Relaxed structures from a DFT study of the gas-phase abstraction AlF3 + CH3 → AlF2 + CH3F

They can include metastable forms and fragments. Learned potentials proposed many of the starting structures.

A free molecule (1 Al and 2 F atoms, doublet), relaxed in ωB97X-D3(BJ):
3
pbc="F F F"
Al -0.244 0.496 0.074
F -0.953 -0.878 0.656
F 1.196 0.382 -0.73

A free molecule (1 C, 1 F and 3 H atoms, singlet), relaxed in ωB97X-D3(BJ):
5
pbc="F F F"
C 0.053 0.006 -0.029
H 0.804 0.427 0.658
H -0.094 0.686 -0.884
H 0.386 -0.98 -0.39
F -1.149 -0.14 0.645

The reactants' complex (1 Al, 1 C, 3 F and 3 H atoms, doublet), relaxed in ωB97X-D3(BJ):
8
pbc="F F F"
Al -0.44 0.511 -0.928
F 0.996 0.75 -1.704
F -1.132 1.779 -0.131
F -1.395 -0.749 -1.399
C 0.461 -0.536 0.974
H 1.119 0.292 1.256
H 0.883 -1.389 0.432
H -0.491 -0.659 1.5
